Y3Ag2Al (P-3m1)

The starting structure is a guess, made by putting other elements into another crystal's structure, and relaxing or resizing it with learned potentials.

Our DFT code relaxed the cell in r2SCAN, with our DFT code's soft PAW datasets, plane waves to 500 eV, Gaussian smearing of 0.1 eV. A copy was also relaxed with PBEsol (our DFT code).

Computing times, on virtual CPUs of a shared AMD EPYC server
Method | k-points | One run
r2SCAN (our DFT code) | 9×9×6 | 42 s on 1 CPU
PBEsol (our DFT code) | 9×9×6 | 22 s on 1 CPU
LAK (VASP) | 9×9×6 | not given
HSE06 (our DFT code) | 7×7×5 | 45 s on 4 CPUs
One run is the wall time to compute the 6-atom cell from scratch, at fixed geometry with those k-points, plus any analysis of its bands, orbitals and charges, which differs between methods.

The plasma energy is the unscreened one, from the bands' slopes on the Fermi surface, which was sampled on a fine grid of its own, and not on the k-mesh. It is not the plasmon's energy, which is shifted by transitions between bands. Among metals that have been measured, Drude fits to optical data mostly come within 10% of such values for simple and noble metals. They are up to about 40% lower for transition metals and their compounds, and lower still for strongly correlated ones. The mean over directions is a root mean square. The resistivity is only the part that phonons cause in a perfect, ordered crystal, by the Boltzmann equation with harmonic phonons and no thermal expansion. In tests, half of 74 compounds measured 1.1 to 2 times r2SCAN's value, or 1.2 to 2.1 times PBEsol's, in part from their defects. A quarter measured more, carbides often several times as much, and a few about a third less than was computed. The mean over directions is the inverse of the mean conductivity, and is near a polycrystal's value.

The crystal is trigonal, P-3m1 (No. 164), with a = 5.115 Å, c = 6.318 Å. Its sites are Al 1b (0, 0, 1/2); Y 1a (0, 0, 0), 2d (1/3, 2/3, 0.321); Ag 2d (2/3, 1/3, 0.197).

Property | r2SCAN | PBEsol
Formation energy (eV/atom) | −0.389 | −0.376
Volume per atom (Å³) | 23.86 | 23.05
Resistivity from phonons at 300 K (mean over directions), in μΩ cm | 58.1 | 54.1
Drude plasma energy (mean over directions), in eV | 3.03 | 2.61

It has no band gap in r2SCAN, and the states at the Fermi level are mainly Y d. It has none in HSE06 either. RPA@r2SCAN in the program VASP has no result, as it didn't converge within the allowed steps.

At 0 K, r2SCAN finds no imaginary vibration in a supercell of 48 atoms.